Relaxed surfaces of RhVO4 (P21)

Miller indices refer to the conventional cell with roughly a = 5.8 Å, b = 4.6 Å, c = 5.4 Å, beta = 122.4°. A slab's termination, or an adsorbate's site, needn't be the most stable one. Unless it was free, the lattice is the bulk crystal's, which may come from another functional.

A (001) slab with OH added as an adsorbate (1 H, 33 O, 8 Rh and 8 V atoms, net moment 1 μB), relaxed in r2SCAN+U with the first 16 atoms held:
50
Lattice="4.6277 5.8164 0 -4.6277 5.8164 0 0 0 23.2703" pbc="T T F"
O -0.632 3.722 6.076
O -0.823 6.385 6.092
O 3.805 6.385 6.093
O -0.631 9.539 6.076
Rh -1.51 2.201 7.042
V -1.162 5.013 7.03
V 3.466 5.013 7.03
Rh -1.51 8.017 7.042
O -2.465 3.785 7.752
O 2.163 3.785 7.753
O -2.466 6.473 7.842
O 2.162 6.472 7.842
O -0.078 2.056 8.306
O -0.078 7.872 8.305
O -0.083 5.151 8.409
O -0.083 10.968 8.41
Rh 0.835 3.617 9.235
V -3.57 6.674 9.197
V 1.059 6.677 9.2
Rh 0.828 9.433 9.238
O -2.932 5.215 10.108
O 1.697 5.214 10.11
O -2.788 7.905 10.13
O 1.847 7.909 10.127
O -0.472 0.844 10.636
O -0.465 6.668 10.634
O -0.613 3.543 10.662
O -0.622 9.355 10.665
Rh 3.147 5.139 11.53
Rh -1.48 5.152 11.528
V -1.247 2.086 11.562
V -1.265 7.878 11.584
O -2.385 3.607 12.352
O 2.236 3.604 12.353
O -2.407 6.69 12.463
O 2.25 6.713 12.463
O -0.124 2.297 12.91
O -0.162 8.096 12.933
O -0.139 4.983 13.006
O -0.133 10.78 13
V 1.158 3.759 13.731
Rh 0.817 6.569 13.721
V 1.16 9.573 13.725
Rh -3.899 6.58 13.818
O 1.507 2.412 14.679
O -2.941 5.046 14.684
O 1.726 5.057 14.676
O 1.48 8.204 14.671
O -0.582 0.793 15.148
H 3.482 5.813 15.099

A (001) slab with O added as an adsorbate (33 O, 8 Rh and 8 V atoms), relaxed in r2SCAN+U with the first 16 atoms held:
49
Lattice="4.6277 5.8164 0 -4.6277 5.8164 0 0 0 23.2703" pbc="T T F"
O -0.632 3.722 6.076
O -0.823 6.385 6.092
O 3.805 6.385 6.093
O -0.631 9.539 6.076
Rh -1.51 2.201 7.042
V -1.162 5.013 7.03
V 3.466 5.013 7.03
Rh -1.51 8.017 7.042
O -2.465 3.785 7.752
O 2.163 3.785 7.753
O -2.466 6.473 7.842
O 2.162 6.472 7.842
O -0.078 2.056 8.306
O -0.078 7.872 8.305
O -0.083 5.151 8.409
O -0.083 10.968 8.41
Rh 0.831 3.622 9.246
V -3.586 6.688 9.186
V 1.063 6.674 9.211
Rh 0.838 9.428 9.233
O -2.965 5.201 10.079
O 1.709 5.229 10.124
O -2.77 7.921 10.092
O 1.864 7.892 10.175
O -0.505 6.664 10.549
O -0.618 9.402 10.645
O -0.428 0.891 10.739
O -0.571 3.507 10.708
Rh -1.507 5.137 11.416
V -1.254 7.926 11.489
Rh 3.191 5.171 11.578
V -1.33 2.041 11.68
O 2.221 3.616 12.347
O -2.37 6.716 12.346
O -2.333 3.591 12.365
O 2.272 6.703 12.58
O -0.14 5.112 12.785
O -0.102 8.116 12.807
O -0.106 10.83 13.07
O -0.061 2.287 13.244
V 0.846 3.825 13.411
V 1.124 9.583 13.726
Rh -3.485 6.55 13.894
Rh 0.548 6.635 13.867
O -2.778 4.942 14.703
O 1.297 8.237 14.741
O 1.246 4.613 14.797
O -2 7.515 14.852
O -0.971 6.7 15.111

A (001) slab with O added as an adsorbate (33 O, 8 Rh and 8 V atoms), relaxed in r2SCAN+U with the first 16 atoms held:
49
Lattice="4.6277 5.8164 0 -4.6277 5.8164 0 0 0 23.2703" pbc="T T F"
O -0.632 3.722 6.076
O -0.823 6.385 6.092
O 3.805 6.385 6.093
O -0.631 9.539 6.076
Rh -1.51 2.201 7.042
V -1.162 5.013 7.03
V 3.466 5.013 7.03
Rh -1.51 8.017 7.042
O -2.465 3.785 7.752
O 2.163 3.785 7.753
O -2.466 6.473 7.842
O 2.162 6.472 7.842
O -0.078 2.056 8.306
O -0.078 7.872 8.305
O -0.083 5.151 8.409
O -0.083 10.968 8.41
Rh 0.829 3.618 9.239
V -3.575 6.675 9.198
V 1.059 6.675 9.204
Rh 0.836 9.43 9.233
O -2.933 5.209 10.102
O 1.698 5.217 10.107
O -2.783 7.912 10.123
O 1.851 7.907 10.13
O -0.467 6.666 10.62
O -0.456 0.856 10.653
O -0.608 3.53 10.666
O -0.614 9.356 10.663
Rh -1.468 5.144 11.504
Rh 3.156 5.153 11.532
V -1.268 7.902 11.547
V -1.286 2.047 11.608
O -2.376 3.604 12.335
O 2.24 3.607 12.351
O -2.391 6.705 12.436
O 2.224 6.701 12.465
O -0.095 5.02 12.9
O -0.169 8.116 12.926
O -0.16 2.304 12.987
O -0.132 10.793 12.996
V 1.156 3.663 13.726
Rh -3.795 6.544 13.723
V 1.156 9.533 13.708
Rh 0.6 6.543 13.869
O 1.525 8.167 14.64
O 1.568 2.336 14.676
O -2.928 5.006 14.652
O 1.555 4.982 14.701
O -0.588 6.583 15.132

A (001) slab with O added as an adsorbate (33 O, 8 Rh and 8 V atoms, net moment 2 μB), relaxed in r2SCAN+U with the first 16 atoms held:
49
Lattice="4.6277 5.8164 0 -4.6277 5.8164 0 0 0 23.2703" pbc="T T F"
O -0.632 3.722 6.076
O -0.823 6.385 6.092
O 3.805 6.385 6.093
O -0.631 9.539 6.076
Rh -1.51 2.201 7.042
V -1.162 5.013 7.03
V 3.466 5.013 7.03
Rh -1.51 8.017 7.042
O -2.465 3.785 7.752
O 2.163 3.785 7.753
O -2.466 6.473 7.842
O 2.162 6.472 7.842
O -0.078 2.056 8.306
O -0.078 7.872 8.305
O -0.083 5.151 8.409
O -0.083 10.968 8.41
Rh 0.828 3.617 9.24
V -3.572 6.678 9.196
V 1.061 6.675 9.2
Rh 0.835 9.433 9.234
O -2.935 5.214 10.109
O 1.697 5.216 10.108
O -2.779 7.91 10.127
O 1.845 7.907 10.127
O -0.462 0.856 10.646
O -0.469 6.664 10.629
O -0.623 3.536 10.662
O -0.608 9.358 10.667
Rh -1.476 5.142 11.519
Rh 3.154 5.152 11.526
V -1.276 2.055 11.601
V -1.261 7.899 11.55
O -2.389 3.61 12.349
O 2.245 3.608 12.347
O -2.383 6.711 12.455
O 2.223 6.705 12.46
O -0.156 2.302 12.949
O -0.098 4.986 12.944
O -0.15 8.118 12.925
O -0.142 10.802 13.009
V 1.163 3.737 13.718
Rh -3.806 6.568 13.72
V 1.153 9.571 13.724
Rh 0.642 6.58 13.88
O 1.517 2.379 14.664
O -2.936 5.041 14.671
O 1.657 5.035 14.685
O 1.495 8.214 14.686
O -0.569 6.554 15.122

A (001) slab with O2H added as an adsorbate (1 H, 34 O, 8 Rh and 8 V atoms, net moment 1 μB), relaxed in r2SCAN+U with the first 16 atoms held:
51
Lattice="4.6277 5.8164 0 -4.6277 5.8164 0 0 0 23.2703" pbc="T T F"
O -0.632 3.722 6.076
O -0.823 6.385 6.092
O 3.805 6.385 6.093
O -0.631 9.539 6.076
Rh -1.51 2.201 7.042
V -1.162 5.013 7.03
V 3.466 5.013 7.03
Rh -1.51 8.017 7.042
O -2.465 3.785 7.752
O 2.163 3.785 7.753
O -2.466 6.473 7.842
O 2.162 6.472 7.842
O -0.078 2.056 8.306
O -0.078 7.872 8.305
O -0.083 5.151 8.409
O -0.083 10.968 8.41
Rh 0.834 3.617 9.236
V -3.571 6.674 9.198
V 1.06 6.679 9.199
Rh 0.829 9.432 9.235
O -2.938 5.212 10.104
O 1.695 5.217 10.12
O -2.788 7.91 10.124
O 1.846 7.906 10.136
O -0.471 6.659 10.615
O -0.635 9.366 10.646
O -0.469 0.859 10.652
O -0.608 3.529 10.671
Rh -1.479 5.142 11.515
Rh 3.152 5.149 11.534
V -1.258 2.086 11.591
V -1.254 7.881 11.558
O -2.382 3.598 12.355
O 2.246 3.622 12.38
O -2.399 6.706 12.423
O 2.246 6.705 12.489
O -0.145 8.095 12.889
O -0.067 10.788 12.944
O -0.149 2.297 12.973
O -0.142 4.979 12.975
V 1.124 3.718 13.714
Rh 0.784 6.568 13.721
V 1.178 9.602 13.748
Rh -3.84 6.551 13.809
O 1.54 2.387 14.673
O -2.803 5.044 14.663
O 1.561 5.026 14.746
O 1.457 8.206 14.672
O 4.051 6.476 15.119
H 2.936 5.105 15.606
O 3.929 5.217 15.668

A (001) slab with OH added as an adsorbate (1 H, 33 O, 8 Rh and 8 V atoms, net moment 1 μB), relaxed in r2SCAN+U with the first 16 atoms held:
50
Lattice="4.6277 5.8164 0 -4.6277 5.8164 0 0 0 23.2703" pbc="T T F"
O -0.632 3.722 6.076
O -0.823 6.385 6.092
O 3.805 6.385 6.093
O -0.631 9.539 6.076
Rh -1.51 2.201 7.042
V -1.162 5.013 7.03
V 3.466 5.013 7.03
Rh -1.51 8.017 7.042
O -2.465 3.785 7.752
O 2.163 3.785 7.753
O -2.466 6.473 7.842
O 2.162 6.472 7.842
O -0.078 2.056 8.306
O -0.078 7.872 8.305
O -0.083 5.151 8.409
O -0.083 10.968 8.41
Rh 0.852 3.621 9.211
V -3.587 6.674 9.233
V 1.066 6.666 9.199
Rh 0.835 9.431 9.212
O -2.948 5.2 10.122
O 1.712 5.199 10.101
O -2.77 7.908 10.122
O 1.839 7.916 10.1
O -0.542 3.541 10.615
O -0.584 9.349 10.632
O -0.553 0.903 10.723
O -0.501 6.622 10.678
Rh 3.175 5.147 11.534
V -1.315 2.326 11.629
Rh -1.504 5.064 11.568
V -1.189 7.938 11.551
O -2.485 3.513 12.375
O 2.263 3.56 12.378
O -2.35 6.644 12.437
O 2.267 6.644 12.383
O -0.073 8.044 12.899
O -0.11 10.861 12.89
O -0.157 2.299 12.986
O -0.146 4.927 13.031
V 1.164 3.662 13.738
Rh -3.798 6.523 13.662
Rh 0.883 6.476 13.694
V 0.96 9.389 14.114
O -2.88 4.986 14.591
O 1.543 2.295 14.7
O 1.674 4.961 14.694
O 1.789 8.03 14.654
O -0.442 9.439 15.208
H -1.122 8.751 15.26

A (001) slab with O added as an adsorbate (33 O, 8 Rh and 8 V atoms, net moment 2 μB), relaxed in r2SCAN+U with the first 16 atoms held:
49
Lattice="4.6277 5.8164 0 -4.6277 5.8164 0 0 0 23.2703" pbc="T T F"
O -0.632 3.722 6.076
O -0.823 6.385 6.092
O 3.805 6.385 6.093
O -0.631 9.539 6.076
Rh -1.51 2.201 7.042
V -1.162 5.013 7.03
V 3.466 5.013 7.03
Rh -1.51 8.017 7.042
O -2.465 3.785 7.752
O 2.163 3.785 7.753
O -2.466 6.473 7.842
O 2.162 6.472 7.842
O -0.078 2.056 8.306
O -0.078 7.872 8.305
O -0.083 5.151 8.409
O -0.083 10.968 8.41
Rh 0.854 3.621 9.209
V -3.595 6.672 9.24
V 1.072 6.667 9.2
Rh 0.841 9.434 9.204
O -2.939 5.196 10.112
O 1.706 5.203 10.099
O -2.765 7.91 10.124
O 1.854 7.919 10.086
O -0.522 3.551 10.625
O -0.563 9.366 10.632
O -0.558 0.88 10.74
O -0.513 6.642 10.711
Rh 3.146 5.133 11.548
V -1.188 7.988 11.534
V -1.313 2.353 11.634
Rh -1.507 5.063 11.58
O -2.471 3.489 12.349
O 2.19 6.63 12.347
O 2.218 3.534 12.374
O -2.395 6.607 12.416
O -0.146 8.067 12.936
O -0.176 2.284 13.002
O -0.161 4.963 13.033
O -0.183 10.836 12.997
Rh -3.775 6.484 13.673
Rh 0.869 6.501 13.687
V 1.153 3.604 13.767
V 0.643 9.439 14.295
O 1.659 4.961 14.647
O 1.524 2.264 14.719
O -2.989 5.013 14.692
O 1.53 7.929 14.758
O -0.525 9.441 15.358

A (001) slab with O2H added as an adsorbate (1 H, 34 O, 8 Rh and 8 V atoms, net moment 1 μB), relaxed in r2SCAN+U with the first 16 atoms held:
51
Lattice="4.6277 5.8164 0 -4.6277 5.8164 0 0 0 23.2703" pbc="T T F"
O -0.632 3.722 6.076
O -0.823 6.385 6.092
O 3.805 6.385 6.093
O -0.631 9.539 6.076
Rh -1.51 2.201 7.042
V -1.162 5.013 7.03
V 3.466 5.013 7.03
Rh -1.51 8.017 7.042
O -2.465 3.785 7.752
O 2.163 3.785 7.753
O -2.466 6.473 7.842
O 2.162 6.472 7.842
O -0.078 2.056 8.306
O -0.078 7.872 8.305
O -0.083 5.151 8.409
O -0.083 10.968 8.41
Rh 0.839 3.62 9.232
V -3.575 6.674 9.218
V 1.054 6.68 9.196
Rh 0.833 9.432 9.226
O -2.935 5.208 10.111
O 1.709 5.2 10.125
O -2.78 7.91 10.119
O 1.841 7.903 10.116
O -0.505 0.888 10.638
O -0.462 6.642 10.623
O -0.626 9.355 10.616
O -0.588 3.534 10.668
Rh -1.479 5.11 11.531
Rh 3.182 5.142 11.512
V -1.276 2.155 11.631
V -1.208 7.886 11.565
O -2.393 3.546 12.344
O 2.293 3.596 12.395
O -2.377 6.716 12.403
O 2.266 6.667 12.465
O 0.036 10.815 12.761
O -0.102 8.058 12.886
O -0.138 2.235 12.985
O -0.096 4.928 12.977
V 1.177 3.678 13.741
Rh -3.782 6.461 13.724
Rh 0.827 6.52 13.712
V 1.141 9.578 13.939
O -2.579 5.05 14.535
O 1.519 2.312 14.679
O 1.681 5.018 14.708
O 1.602 8.128 14.668
H 3.185 5.664 15.053
O -0.287 10.034 15.136
O 4.173 5.643 15.207

A (001) slab (32 O, 8 Rh and 8 V atoms), relaxed in r2SCAN+U with the first 16 atoms held:
48
Lattice="4.6277 5.8164 0 -4.6277 5.8164 0 0 0 23.2703" pbc="T T F"
O -0.632 3.722 6.076
O -0.823 6.385 6.092
O 3.805 6.385 6.093
O -0.631 9.539 6.076
Rh -1.51 2.201 7.042
V -1.162 5.013 7.03
V 3.466 5.013 7.03
Rh -1.51 8.017 7.042
O -2.465 3.785 7.752
O 2.163 3.785 7.753
O -2.466 6.473 7.842
O 2.162 6.472 7.842
O -0.078 2.056 8.306
O -0.078 7.872 8.305
O -0.083 5.151 8.409
O -0.083 10.968 8.41
Rh 0.832 3.616 9.234
V -3.568 6.673 9.2
V 1.059 6.673 9.199
Rh 0.833 9.433 9.234
O -2.934 5.214 10.11
O 1.694 5.215 10.111
O -2.786 7.908 10.127
O 1.841 7.908 10.129
O -0.471 0.85 10.643
O -0.473 6.664 10.639
O -0.618 3.541 10.659
O -0.619 9.36 10.657
Rh -1.482 5.139 11.534
Rh 3.146 5.14 11.535
V -1.254 2.085 11.57
V -1.253 7.901 11.565
O -2.396 3.604 12.36
O 2.231 3.605 12.358
O -2.393 6.699 12.458
O 2.237 6.701 12.465
O -0.154 2.286 12.932
O -0.15 8.1 12.923
O -0.15 4.97 13.013
O -0.146 10.787 13.01
V 1.152 3.743 13.737
Rh -3.821 6.557 13.725
Rh 0.803 6.555 13.724
V 1.151 9.56 13.738
O 1.493 2.371 14.676
O -2.945 5.035 14.69
O 1.68 5.034 14.692
O 1.486 8.186 14.676
